Relaxed structures from a DFT study of the 180° domain wall on (010) in polar orthorhombic (Pca21) Hf0.750Zr0.250O2

They can include metastable forms and reference structures, such as a clean host or a free molecule. Learned potentials proposed many of the starting structures, and made any amorphous part.

The alloy with the wall at one place (42 Hf, 112 O and 14 Zr atoms), relaxed in r2SCAN+rVV10:
168
Lattice="5.053 5.2409 0.0011 -5.053 5.2409 -0.0013 0.0084 -0.0004 35.1347" pbc="T T T"
O -1.228 1.369 0.224
O -3.754 6.491 0.227
O 1.301 6.491 0.227
O -1.226 6.615 0.231
Hf 0.072 2.799 1.145
Hf -2.452 5.059 1.147
Hf 2.604 5.062 1.148
Hf 0.079 8.045 1.15
O -3.099 3.288 2.109
O 1.941 3.294 2.105
O -0.58 4.572 2.1
O -0.578 9.811 2.115
O -0.553 1.953 2.882
O -3.087 5.903 2.88
O 1.985 5.911 2.883
O -0.55 7.197 2.88
Hf 0.103 0.174 3.84
Zr 0.098 5.411 3.839
Zr -2.429 7.695 3.838
Hf 2.63 7.685 3.84
O -1.169 3.844 4.804
O -3.688 4.008 4.796
O 1.364 4.011 4.816
O -1.155 9.103 4.806
O -1.159 1.232 5.213
O -1.161 6.475 5.228
O -3.694 6.623 5.219
O 1.373 6.637 5.219
Hf 0.098 2.789 6.173
Hf -2.429 5.066 6.172
Hf 2.635 5.074 6.174
Hf 0.108 8.037 6.173
O -0.595 4.549 7.149
O -3.11 3.309 7.157
O 1.929 3.315 7.155
O -0.586 9.793 7.163
O -0.573 1.936 7.887
O -3.11 5.924 7.878
O 1.966 5.932 7.882
O -0.568 7.179 7.881
Hf 0.113 0.17 8.868
Zr 0.109 5.404 8.858
Zr -2.421 7.698 8.861
Hf 2.64 7.691 8.865
O -1.153 3.834 9.844
O -3.669 4.02 9.827
O -1.146 9.102 9.835
O 1.376 4.019 9.85
O -1.146 1.226 10.239
O -1.151 6.46 10.24
O -3.68 6.629 10.243
O 1.391 6.637 10.233
Hf 0.112 2.791 11.208
Hf -2.411 5.066 11.205
Hf 2.642 5.078 11.206
Zr 0.114 8.027 11.209
O -3.088 3.313 12.189
O 1.951 3.308 12.18
O -0.573 4.554 12.191
O -0.586 9.797 12.202
O -0.572 1.934 12.915
O -3.109 5.922 12.912
O 1.949 5.931 12.915
O -0.569 7.167 12.924
Hf 0.115 0.172 13.898
Hf 0.11 5.413 13.9
Zr -2.421 7.695 13.895
Hf 2.642 7.692 13.897
O -1.152 3.852 14.857
O -3.674 4.011 14.855
O 1.367 4.013 14.863
O -1.141 9.094 14.863
O -1.144 1.242 15.263
O -1.145 6.467 15.281
O -3.679 6.622 15.282
O 1.376 6.638 15.263
Hf 0.112 2.792 16.23
Hf -2.414 5.065 16.23
Zr 2.643 5.074 16.237
Hf 0.121 8.039 16.23
O -3.068 3.287 17.19
O 1.965 3.29 17.201
O -0.552 4.567 17.187
O -0.53 9.81 17.196
O -0.564 1.948 17.957
O -3.076 5.907 17.966
O 1.975 5.914 17.977
O -0.562 7.201 17.957
Hf 0.096 0.181 18.925
Zr 0.087 5.419 18.918
Hf -2.435 7.683 18.922
Hf 2.62 7.683 18.93
O 1.313 9.107 19.845
O 1.326 3.866 19.868
O -1.208 3.977 19.857
O 3.845 3.993 19.853
O -1.178 1.25 20.308
O -1.179 6.505 20.306
O -3.712 6.617 20.292
O 1.354 6.617 20.318
Hf 0.05 2.799 21.236
Zr -2.474 5.064 21.241
Hf 2.572 5.061 21.233
Hf 0.046 8.041 21.231
O -1.82 3.282 22.205
O -4.362 4.569 22.186
O 0.692 4.576 22.195
O -1.826 8.533 22.2
O 0.701 1.953 22.96
O -1.837 5.913 22.979
O 3.198 5.913 22.969
O 0.681 7.196 22.97
Zr 0.029 0.171 23.925
Hf 0.028 5.417 23.925
Hf -2.498 7.692 23.93
Hf 2.55 7.682 23.927
O 1.29 3.857 24.882
O -1.233 4.008 24.882
O 3.814 4 24.891
O 1.298 9.088 24.889
O -1.241 1.392 25.305
O -3.757 6.482 25.306
O 1.289 6.47 25.3
O -1.233 6.63 25.303
Hf 0.022 2.797 26.254
Hf -2.494 5.066 26.255
Hf 2.55 5.07 26.255
Hf 0.033 8.029 26.254
O -1.817 3.307 27.237
O -4.333 4.554 27.226
O 0.716 4.552 27.24
O -1.798 8.557 27.236
O 0.698 1.938 27.962
O -1.813 5.922 27.963
O 3.214 5.928 27.968
O 0.703 7.176 27.969
Zr 0.021 0.163 28.941
Hf 0.024 5.414 28.949
Zr -2.501 7.698 28.941
Hf 2.546 7.689 28.95
O 1.282 3.866 29.913
O -1.245 4.009 29.898
O 3.808 4.015 29.933
O 1.281 9.075 29.918
O -1.258 1.388 30.323
O -3.773 6.472 30.317
O 1.28 6.473 30.327
O -1.234 6.63 30.322
Zr 0.021 2.787 31.289
Zr -2.504 5.069 31.29
Hf 2.541 5.071 31.289
Hf 0.016 8.036 31.29
O -1.855 8.528 32.249
O -1.853 3.288 32.254
O -4.388 4.567 32.251
O 0.681 4.578 32.254
O 0.704 1.947 33.026
O -1.827 5.91 33.031
O 3.225 5.912 33.018
O 0.694 7.193 33.021
Hf 0.042 0.179 33.98
Hf 0.044 5.423 33.983
Hf -2.48 7.683 33.982
Hf 2.567 7.678 33.98
O -1.191 3.868 34.901
O -3.717 3.991 34.905
O 1.337 3.99 34.904
O -1.189 9.114 34.907

The alloy with the wall at one place (42 Hf, 112 O and 14 Zr atoms), relaxed in r2SCAN+rVV10:
168
Lattice="5.053 5.2409 -0.0012 -5.053 5.2409 0.0012 -0.0083 0.0001 35.1353" pbc="T T T"
O -1.277 1.366 0.235
O -3.809 6.497 0.225
O 1.252 6.499 0.235
O -1.279 6.627 0.222
Hf 0.026 2.799 1.159
Zr -2.507 5.064 1.164
Hf 2.548 5.06 1.157
Hf 0.019 8.041 1.153
O -3.17 3.289 2.132
O 1.902 3.287 2.123
O -0.612 4.571 2.119
O -0.632 9.815 2.107
O -0.624 1.958 2.889
O -3.137 5.916 2.901
O 1.915 5.911 2.891
O -0.62 7.191 2.886
Zr 0.036 0.169 3.85
Hf 0.047 5.419 3.847
Hf 2.571 7.687 3.849
Hf -2.482 7.688 3.855
O -1.22 3.857 4.802
O -3.743 4.001 4.818
O 1.304 4.009 4.803
O -1.227 9.088 4.816
O 1.309 1.394 5.233
O -1.218 6.473 5.222
O 3.826 6.48 5.231
O 1.305 6.629 5.222
Hf 0.038 2.797 6.177
Hf -2.477 5.068 6.179
Hf 2.562 5.07 6.178
Hf 0.047 8.03 6.179
O -3.171 3.311 7.167
O 1.874 3.313 7.155
O -0.638 4.558 7.158
O -0.657 9.789 7.155
O -0.641 1.941 7.888
O -3.154 5.924 7.886
O 1.894 5.927 7.891
O -0.619 7.175 7.891
Zr 0.044 0.164 8.865
Hf 0.052 5.414 8.873
Zr -2.479 7.699 8.867
Hf 2.575 7.69 8.872
O -1.21 3.854 9.822
O -3.738 3.996 9.838
O 1.316 4.028 9.842
O -1.211 9.089 9.857
O 1.317 1.39 10.242
O -1.198 6.474 10.248
O 3.832 6.473 10.245
O 1.317 6.63 10.251
Zr 0.048 2.793 11.214
Zr -2.478 5.074 11.213
Hf 2.582 5.067 11.214
Hf 0.055 8.031 11.213
O -3.139 3.284 12.179
O 1.933 3.293 12.174
O -0.605 4.572 12.18
O -0.6 9.816 12.171
O 1.902 5.909 12.943
O -0.627 7.19 12.941
O -0.631 1.951 12.954
O -3.16 5.915 12.951
Hf 0.025 0.18 13.905
Hf 0.029 5.424 13.906
Hf -2.497 7.683 13.907
Hf 2.551 7.679 13.903
O 1.253 3.871 14.828
O -1.275 3.991 14.831
O 3.78 3.991 14.826
O 1.252 9.112 14.83
O 1.28 1.373 15.288
O -1.246 6.491 15.284
O 3.806 6.49 15.287
O 1.281 6.611 15.285
Hf -0.024 2.8 16.205
Hf -2.551 5.059 16.207
Hf 2.508 5.061 16.206
Hf -0.02 8.045 16.208
O -1.896 3.292 17.173
O 3.161 3.289 17.159
O 0.64 4.567 17.165
O 0.626 9.816 17.167
O 0.595 1.951 17.941
O -1.922 5.907 17.937
O 3.132 5.907 17.941
O 0.616 7.199 17.939
Hf -0.049 0.177 18.898
Zr -0.042 5.409 18.899
Zr -2.571 7.691 18.899
Hf 2.479 7.688 18.898
O 1.217 3.851 19.876
O -1.316 3.999 19.866
O 3.75 4.018 19.863
O 1.216 9.096 19.853
O -1.312 1.39 20.271
O -3.846 6.467 20.28
O 1.221 6.48 20.281
O -1.311 6.627 20.286
Hf -0.053 2.788 21.233
Hf -2.58 5.067 21.23
Hf 2.485 5.073 21.232
Hf -0.044 8.038 21.232
O -1.883 3.313 22.222
O 3.174 3.312 22.207
O 0.654 4.547 22.215
O 0.637 9.795 22.214
O 0.615 1.933 22.945
O -1.905 5.926 22.936
O 3.157 5.93 22.941
O 0.636 7.182 22.94
Hf -0.056 0.173 23.926
Zr -0.054 5.401 23.918
Zr -2.581 7.698 23.921
Hf 2.472 7.69 23.922
O 1.203 3.842 24.914
O -1.327 4.006 24.9
O 3.732 4.031 24.894
O 1.209 9.095 24.882
O -1.324 1.396 25.296
O -3.858 6.462 25.306
O 1.213 6.466 25.292
O -1.329 6.628 25.299
Hf -0.064 2.789 26.267
Hf -2.586 5.071 26.262
Hf 2.467 5.073 26.267
Zr -0.05 8.028 26.266
O -1.902 3.307 27.247
O 3.149 3.315 27.24
O 0.629 4.553 27.253
O 0.64 9.799 27.253
O 0.618 1.929 27.974
O -1.885 5.925 27.968
O 3.156 5.928 27.975
O 0.633 7.173 27.983
Hf -0.056 0.176 28.954
Hf -0.058 5.409 28.959
Zr -2.58 7.694 28.954
Hf 2.47 7.694 28.954
O 1.196 3.853 29.919
O -1.324 4.012 29.917
O 3.742 4.013 29.917
O 1.208 9.094 29.917
O -1.319 1.399 30.322
O -3.854 6.469 30.337
O 1.201 6.481 30.325
O -1.32 6.62 30.341
Hf -0.063 2.795 31.288
Hf -2.592 5.065 31.29
Zr 2.473 5.076 31.293
Hf -0.059 8.037 31.288
O 0.595 4.565 32.246
O -1.923 3.293 32.256
O 3.135 3.284 32.252
O 0.597 9.811 32.251
O 0.608 1.955 33.02
O -1.933 5.911 33.023
O 3.144 5.911 33.032
O 0.627 7.195 33.01
Hf -0.038 0.181 33.983
Zr -0.038 5.42 33.977
Hf -2.569 7.684 33.98
Hf 2.49 7.684 33.986
O -1.258 3.858 34.921
O -3.788 3.984 34.908
O 1.273 3.986 34.919
O -1.259 9.118 34.908

The alloy with the wall at one place (42 Hf, 112 O and 14 Zr atoms), relaxed in r2SCAN+rVV10:
168
Lattice="5.053 5.2409 0 -5.053 5.2409 0 -0.0167 0 35.1353" pbc="T T T"
O -1.28 1.367 0.236
O -3.812 6.498 0.225
O 1.249 6.499 0.236
O -1.282 6.628 0.223
Hf 0.022 2.8 1.161
Zr -2.51 5.065 1.165
Hf 2.545 5.061 1.158
Hf 0.015 8.043 1.154
O -3.171 3.288 2.13
O 1.901 3.286 2.121
O -0.613 4.573 2.118
O -0.633 9.817 2.107
O -0.628 1.959 2.892
O -3.141 5.915 2.903
O 1.911 5.91 2.894
O -0.624 7.193 2.888
Hf 0.04 5.421 3.848
Zr 0.029 0.171 3.851
Hf -2.489 7.688 3.855
Hf 2.564 7.686 3.851
O -1.228 3.862 4.796
O -3.751 3.997 4.811
O 1.296 4.005 4.797
O -1.235 9.093 4.808
O 1.302 1.388 5.237
O -1.225 6.48 5.225
O 3.819 6.487 5.236
O 1.298 6.622 5.225
Hf 0.034 2.8 6.173
Hf -2.482 5.064 6.176
Hf 2.557 5.067 6.176
Hf 0.043 8.034 6.177
O -3.152 3.295 7.144
O 1.895 3.297 7.13
O -0.618 4.575 7.134
O -0.637 9.806 7.132
O -0.631 1.962 7.905
O -3.143 5.906 7.903
O 1.902 5.909 7.91
O -0.611 7.193 7.908
Zr 0.017 0.175 8.863
Hf 0.025 5.423 8.871
Zr -2.505 7.69 8.863
Hf 2.547 7.682 8.873
O 1.251 3.891 9.805
O -1.278 3.991 9.79
O 3.78 3.99 9.824
O 1.25 9.097 9.812
O 1.28 1.373 10.246
O 3.795 6.493 10.248
O -1.234 6.495 10.255
O 1.28 6.608 10.257
Zr -0.014 2.799 11.191
Zr -2.542 5.066 11.19
Hf 2.506 5.065 11.19
Hf -0.021 8.039 11.189
O -1.898 3.289 12.158
O 3.15 3.287 12.152
O 0.636 4.582 12.157
O 0.617 9.81 12.154
O 0.637 1.946 12.925
O -1.895 5.914 12.931
O 3.157 5.917 12.917
O 0.625 7.192 12.923
Hf -0.038 0.175 13.88
Hf -0.036 5.419 13.885
Hf -2.56 7.689 13.884
Hf 2.485 7.685 13.879
O 1.23 3.857 14.834
O -1.298 4.006 14.837
O 3.757 4.008 14.832
O 1.229 9.098 14.835
O -1.298 1.389 15.251
O -3.824 6.475 15.256
O 1.231 6.474 15.254
O -1.296 6.63 15.259
Hf -0.037 2.793 16.204
Hf -2.564 5.067 16.206
Hf 2.496 5.071 16.205
Hf -0.032 8.037 16.207
O -1.873 3.311 17.192
O 3.184 3.311 17.18
O 0.663 4.549 17.184
O 0.649 9.797 17.188
O 0.625 1.935 17.918
O -1.892 5.925 17.913
O 3.163 5.927 17.918
O 0.647 7.182 17.914
Hf -0.045 0.175 18.896
Zr -0.04 5.405 18.896
Zr -2.567 7.697 18.895
Hf 2.482 7.693 18.897
O 1.216 3.846 19.88
O -1.317 4.008 19.872
O 3.75 4.027 19.868
O 1.216 9.089 19.86
O -1.313 1.397 20.266
O -3.846 6.463 20.273
O 1.221 6.476 20.274
O -1.312 6.634 20.28
Hf -0.054 2.788 21.235
Hf -2.582 5.069 21.233
Hf 2.483 5.075 21.234
Hf -0.045 8.037 21.234
O -1.88 3.315 22.225
O 3.176 3.314 22.21
O 0.656 4.547 22.217
O 0.64 9.795 22.219
O 0.619 1.932 22.944
O -1.9 5.929 22.935
O 3.161 5.933 22.941
O 0.64 7.181 22.939
Hf -0.056 0.173 23.928
Zr -0.054 5.402 23.92
Zr -2.581 7.7 23.922
Hf 2.472 7.692 23.925
O 1.202 3.842 24.916
O -1.328 4.009 24.903
O 3.731 4.033 24.896
O 1.208 9.095 24.886
O -1.324 1.398 25.297
O -3.858 6.462 25.306
O 1.213 6.467 25.293
O -1.33 6.63 25.3
Hf -0.065 2.79 26.269
Hf -2.587 5.072 26.264
Hf 2.466 5.074 26.269
Zr -0.051 8.029 26.268
O -1.903 3.307 27.249
O 3.149 3.315 27.242
O 0.629 4.554 27.255
O 0.639 9.8 27.256
O 0.617 1.929 27.975
O -1.886 5.926 27.969
O 3.155 5.929 27.977
O 0.633 7.173 27.984
Hf -0.057 0.177 28.957
Hf -0.059 5.41 28.962
Zr -2.582 7.695 28.955
Hf 2.469 7.695 28.957
O 1.194 3.853 29.921
O -1.326 4.013 29.919
O 3.74 4.014 29.919
O 1.206 9.094 29.92
O -1.32 1.4 30.323
O -3.856 6.47 30.338
O 1.2 6.482 30.326
O -1.322 6.621 30.342
Hf -0.065 2.796 31.291
Hf -2.594 5.066 31.292
Zr 2.471 5.077 31.294
Hf -0.061 8.039 31.29
O 0.593 4.566 32.248
O -1.925 3.293 32.257
O 3.132 3.285 32.254
O 0.595 9.812 32.253
O 0.605 1.955 33.021
O -1.936 5.912 33.024
O 3.141 5.912 33.035
O 0.625 7.195 33.011
Hf -0.041 0.182 33.985
Zr -0.041 5.42 33.978
Hf -2.572 7.684 33.981
Hf 2.487 7.684 33.989
O -1.27 3.858 34.922
O -3.799 3.985 34.909
O 1.262 3.986 34.92
O -1.27 9.119 34.908

The alloy with the wall at one place (42 Hf, 112 O and 14 Zr atoms), relaxed in r2SCAN+rVV10:
168
Lattice="5.053 5.2409 0 -5.053 5.2409 0 -0.0167 0 35.1353" pbc="T T T"
O -1.226 1.366 0.23
O -3.757 6.497 0.219
O 1.304 6.499 0.23
O -1.227 6.626 0.216
Hf 0.07 8.041 1.148
Hf 0.077 2.799 1.154
Zr -2.455 5.064 1.159
Hf 2.599 5.06 1.152
O -3.119 3.288 2.127
O 1.953 3.287 2.118
O -0.561 4.571 2.114
O -0.581 9.814 2.103
O -0.574 1.957 2.884
O -3.087 5.916 2.896
O 1.965 5.91 2.887
O -0.569 7.191 2.881
Zr 0.087 0.169 3.845
Hf 0.097 5.418 3.842
Hf -2.432 7.688 3.849
Hf 2.621 7.686 3.845
O -1.171 3.857 4.798
O -3.694 4.001 4.813
O 1.353 4.009 4.799
O -1.177 9.088 4.811
O -1.177 1.237 5.226
O -1.168 6.472 5.216
O -3.694 6.635 5.227
O 1.355 6.629 5.216
Hf 0.087 2.796 6.172
Hf -2.429 5.068 6.174
Hf 2.61 5.07 6.174
Hf 0.096 8.029 6.175
O -3.126 3.313 7.165
O 1.919 3.314 7.152
O -0.592 4.556 7.155
O -0.612 9.786 7.154
O -0.594 1.939 7.881
O -3.108 5.926 7.878
O 1.94 5.928 7.886
O -0.573 7.173 7.884
Zr 0.094 0.162 8.859
Hf 0.101 5.413 8.868
Zr -2.429 7.7 8.86
Hf 2.624 7.69 8.868
O -1.161 3.849 9.823
O -3.688 4.001 9.84
O 1.365 4.033 9.843
O -1.162 9.083 9.858
O -1.172 1.224 10.238
O -1.149 6.466 10.239
O -3.687 6.638 10.234
O 1.366 6.637 10.242
Zr 0.094 2.789 11.214
Zr -2.432 5.079 11.213
Hf 2.626 5.071 11.214
Hf 0.101 8.027 11.212
O -3.121 3.301 12.199
O 1.952 3.311 12.194
O -0.586 4.555 12.2
O -0.583 9.798 12.193
O -0.606 1.931 12.93
O -3.136 5.935 12.927
O 1.928 5.928 12.921
O -0.602 7.171 12.918
Hf 0.085 0.172 13.903
Hf 0.09 5.416 13.903
Hf -2.436 7.691 13.904
Hf 2.612 7.687 13.903
O -1.178 3.853 14.853
O -3.704 4.01 14.857
O 1.35 4.008 14.855
O -1.176 9.095 14.859
O -1.175 1.235 15.278
O -1.175 6.478 15.275
O -3.702 6.628 15.278
O 1.352 6.626 15.276
Hf 0.087 2.794 16.224
Hf -2.437 5.065 16.225
Hf 2.619 5.067 16.228
Hf 0.095 8.04 16.229
O -3.096 3.291 17.187
O 1.944 3.297 17.185
O -0.578 4.57 17.18
O -0.574 9.81 17.191
O -0.572 1.957 17.96
O -3.107 5.901 17.956
O 1.966 5.912 17.959
O -0.57 7.197 17.954
Hf 0.071 0.182 18.919
Zr 0.069 5.417 18.917
Zr -2.46 7.686 18.918
Hf 2.6 7.683 18.92
O 1.298 9.114 19.845
O 1.301 3.87 19.867
O -1.233 3.98 19.856
O 3.833 4.002 19.856
O -1.199 1.255 20.299
O -1.197 6.49 20.313
O -3.732 6.603 20.308
O 1.335 6.619 20.306
Hf 0.022 2.797 21.233
Hf -2.506 5.058 21.23
Hf 2.558 5.066 21.229
Hf 0.03 8.046 21.229
O -1.845 3.294 22.199
O -4.376 4.573 22.194
O 0.69 4.567 22.191
O -1.842 8.533 22.184
O 0.644 1.95 22.966
O -1.875 5.909 22.956
O 3.187 5.913 22.962
O 0.665 7.199 22.961
Hf -0.002 0.177 23.926
Zr 0.001 5.406 23.919
Zr -2.525 7.694 23.92
Hf 2.526 7.687 23.923
O 1.26 3.849 24.905
O -1.27 4 24.892
O 3.789 4.024 24.887
O 1.267 9.102 24.876
O -1.266 1.391 25.299
O -3.799 6.467 25.307
O 1.272 6.471 25.295
O -1.271 6.623 25.302
Hf -0.006 2.791 26.262
Hf -2.529 5.069 26.257
Hf 2.524 5.072 26.262
Zr 0.008 8.03 26.262
O -1.848 3.305 27.241
O -4.359 4.559 27.248
O 0.683 4.555 27.247
O -1.85 8.554 27.233
O 0.669 1.93 27.971
O -1.834 5.923 27.965
O 3.207 5.926 27.974
O 0.685 7.174 27.981
Zr -2.526 7.693 28.949
Hf -0.002 0.177 28.951
Hf -0.004 5.409 28.955
Hf 2.524 7.693 28.951
O 1.25 3.853 29.913
O -1.27 4.011 29.912
O 3.796 4.012 29.912
O 1.262 9.094 29.913
O -1.265 1.399 30.317
O -3.8 6.47 30.332
O 1.255 6.481 30.32
O -1.266 6.619 30.337
Hf -0.01 2.795 31.284
Hf -2.538 5.064 31.285
Zr 2.527 5.075 31.288
Hf -0.005 8.037 31.283
O -4.403 4.57 32.247
O 0.648 4.565 32.241
O -1.865 8.524 32.247
O -1.869 3.292 32.25
O 0.66 1.954 33.015
O -1.881 5.911 33.018
O 3.196 5.91 33.028
O 0.68 7.194 33.005
Hf 0.014 0.18 33.978
Zr 0.014 5.419 33.972
Hf -2.517 7.683 33.974
Hf 2.542 7.683 33.982
O -1.215 3.857 34.916
O -3.744 3.983 34.903
O 1.316 3.985 34.914
O -1.215 9.117 34.902

The alloy with the wall at one place (42 Hf, 112 O and 14 Zr atoms), relaxed in r2SCAN+rVV10:
168
Lattice="5.053 5.2409 0 -5.053 5.2409 0 -0.0167 0 35.1353" pbc="T T T"
O -1.221 1.365 0.231
O -3.753 6.496 0.221
O 1.308 6.498 0.232
O -1.223 6.625 0.218
Hf 0.074 8.04 1.149
Hf 0.081 2.798 1.155
Zr -2.452 5.063 1.16
Hf 2.603 5.059 1.153
O -3.116 3.288 2.128
O 1.957 3.286 2.118
O -0.558 4.57 2.115
O -0.577 9.814 2.104
O -0.571 1.957 2.885
O -3.084 5.915 2.897
O 1.968 5.909 2.888
O -0.567 7.191 2.882
Zr 0.088 0.168 3.846
Hf 0.099 5.418 3.843
Hf 2.623 7.686 3.846
Hf -2.43 7.687 3.85
O -1.169 3.856 4.798
O -3.692 4 4.814
O 1.355 4.008 4.799
O -1.176 9.087 4.811
O -1.176 1.237 5.227
O -1.167 6.471 5.217
O -3.693 6.635 5.228
O 1.356 6.628 5.217
Hf 0.088 2.795 6.173
Hf -2.428 5.067 6.175
Hf 2.611 5.07 6.175
Hf 0.097 8.029 6.176
O -3.125 3.312 7.166
O 1.92 3.314 7.152
O -0.592 4.556 7.156
O -0.612 9.785 7.155
O -0.594 1.939 7.881
O -3.108 5.925 7.879
O 1.94 5.928 7.886
O -0.572 7.173 7.885
Zr 0.093 0.162 8.86
Hf 0.101 5.412 8.868
Zr -2.429 7.7 8.861
Hf 2.624 7.69 8.869
O -1.162 3.848 9.824
O -3.689 4.001 9.841
O 1.364 4.033 9.844
O -1.163 9.083 9.859
O -1.173 1.223 10.238
O -1.15 6.465 10.239
O -3.688 6.638 10.234
O 1.365 6.637 10.243
Zr 0.092 2.788 11.215
Zr -2.434 5.079 11.213
Hf 2.624 5.071 11.215
Hf 0.099 8.026 11.213
O -3.126 3.303 12.202
O 1.947 3.312 12.196
O -0.591 4.553 12.202
O -0.588 9.796 12.196
O -0.61 1.93 12.928
O -3.14 5.935 12.925
O 1.924 5.929 12.92
O -0.606 7.17 12.917
Hf 0.084 0.17 13.903
Hf 0.089 5.415 13.903
Hf -2.438 7.692 13.904
Hf 2.61 7.688 13.903
O -1.18 3.848 14.86
O -3.705 4.014 14.864
O 1.349 4.012 14.861
O -1.177 9.09 14.866
O -1.178 1.227 15.275
O -1.177 6.47 15.271
O -3.704 6.634 15.274
O 1.349 6.632 15.273
Hf 0.081 2.79 16.228
Hf -2.443 5.069 16.23
Hf 2.613 5.069 16.231
Hf 0.089 8.036 16.233
O -3.126 3.306 17.211
O 1.913 3.313 17.208
O -0.607 4.553 17.203
O -0.606 9.791 17.217
O -0.593 1.937 17.944
O -3.129 5.92 17.939
O 1.944 5.928 17.942
O -0.592 7.178 17.937
Hf 0.086 0.172 18.921
Zr 0.081 5.408 18.921
Zr -2.446 7.697 18.921
Hf 2.613 7.687 18.921
O -1.183 3.841 19.886
O -3.703 4.01 19.877
O 1.349 4.012 19.898
O -1.17 9.1 19.889
O -1.173 1.233 20.294
O -1.174 6.477 20.309
O -3.707 6.621 20.302
O 1.36 6.634 20.3
Hf 0.087 2.791 21.255
Hf -2.441 5.063 21.253
Hf 2.624 5.07 21.256
Hf 0.097 8.04 21.255
O -3.098 3.292 22.216
O 1.94 3.298 22.217
O -0.583 4.565 22.209
O -0.574 9.809 22.222
O -0.577 1.954 22.988
O -3.113 5.904 22.981
O 1.963 5.913 22.983
O -0.571 7.197 22.982
Zr 0.067 5.413 23.941
Zr -2.461 7.685 23.947
Hf 2.6 7.681 23.948
Hf 0.069 0.181 23.953
O -3.751 3.878 24.872
O 1.299 3.87 24.902
O -1.232 3.976 24.886
O 3.826 4.006 24.885
O -1.199 1.255 25.333
O -1.203 6.48 25.33
O -3.732 6.603 25.339
O 1.338 6.61 25.329
Hf 0.022 2.8 26.266
Hf -2.5 5.058 26.261
Hf 2.551 5.066 26.263
Zr 0.034 8.039 26.265
O -1.855 3.286 27.225
O -4.367 4.579 27.232
O 0.674 4.572 27.231
O -1.859 8.534 27.216
O 0.651 1.945 27.996
O -1.851 5.907 27.99
O 3.19 5.909 27.999
O 0.666 7.19 28.005
Hf 0.004 0.18 28.956
Hf 0.002 5.412 28.961
Zr -2.52 7.689 28.953
Hf 2.53 7.689 28.956
O 1.259 3.859 29.911
O -1.262 4.003 29.91
O 3.805 4.004 29.91
O 1.27 9.1 29.91
O -1.255 1.393 30.325
O -3.791 6.473 30.34
O 1.265 6.485 30.328
O -1.256 6.613 30.344
Hf -0.001 2.795 31.284
Hf -2.53 5.063 31.286
Zr 2.535 5.073 31.289
Hf 0.003 8.038 31.284
O -1.865 3.29 32.25
O -4.398 4.571 32.246
O 0.653 4.566 32.241
O -1.861 8.522 32.247
O 0.663 1.955 33.018
O -1.878 5.909 33.021
O 3.198 5.908 33.032
O 0.682 7.195 33.008
Hf 0.019 0.18 33.979
Zr 0.019 5.419 33.973
Hf -2.512 7.682 33.975
Hf 2.547 7.682 33.983
O -1.21 3.856 34.917
O -3.74 3.983 34.904
O 1.321 3.984 34.915
O -1.211 9.116 34.903
